Relaxed crystal structures

Ag2(NO3)I (P212121), relaxed in r2SCAN:
{"group": "P2_12_12_1", "cell": {"a": 7.218, "b": 7.813, "c": 17.278}, "sites": [["Ag", "4a", 0.1739, 0.0283, 0.3072], ["Ag", "4a", 0.1689, 0.9748, 0.0615], ["Ag", "4a", 0.2138, 0.4817, 0.1841], ["Ag", "4a", 0.257, 0.5229, 0.9406], ["N", "4a", 0.0007, 0.2101, 0.9293], ["N", "4a", 0.0222, 0.1409, 0.7046], ["I", "4a", 0.0315, 0.6678, 0.3199], ["I", "4a", 0.0431, 0.1481, 0.4535], ["O", "4a", 0.0288, 0.0463, 0.7646], ["O", "4a", 0.046, 0.8285, 0.6146], ["O", "4a", 0.083, 0.5686, 0.5712], ["O", "4a", 0.1332, 0.6824, 0.8213], ["O", "4a", 0.1343, 0.231, 0.9757], ["O", "4a", 0.1685, 0.1887, 0.6731]]}

Pb3(SeO3)2I2 (C2/c), relaxed in r2SCAN:
{"group": "C2/c", "cell": {"a": 13.522, "b": 5.794, "c": 14.618, "beta": 93.76}, "sites": [["Pb", "4e", 0, 0.0772, 0.25], ["Pb", "8f", 0.2056, 0.4758, 0.8455], ["Se", "8f", 0.1018, 0.491, 0.6313], ["I", "8f", 0.1403, 0.0109, 0.946], ["O", "8f", 0.0171, 0.4515, 0.3501], ["O", "8f", 0.1368, 0.2683, 0.7043], ["O", "8f", 0.1555, 0.2853, 0.1978]]}

Sr3TeO4I2 (Amm2), relaxed in r2SCAN:
{"group": "Amm2", "cell": {"a": 5.8, "b": 5.813, "c": 13.831}, "sites": [["Sr", "2a", 0, 0, 0], ["Sr", "2a", 0, 0, 0.3239], ["Sr", "2b", 0.5, 0, 0.5026], ["Te", "2b", 0.5, 0, 0.8533], ["I", "2a", 0, 0, 0.6445], ["I", "2b", 0.5, 0, 0.1561], ["O", "8f", 0.2731, 0.2267, 0.9057]]}

Ba2InO3I (P4/nmm), relaxed in r2SCAN:
{"group": "P4/nmm", "origin": 2, "cell": {"a": 4.274, "c": 17.227}, "sites": [["Ba", "2c", 0.25, 0.25, 0.0825], ["Ba", "2c", 0.25, 0.25, 0.3047], ["In", "2c", 0.25, 0.25, 0.8142], ["O", "2c", 0.25, 0.25, 0.9352], ["O", "4f", 0.75, 0.25, 0.2056], ["I", "2c", 0.25, 0.25, 0.5944]]}
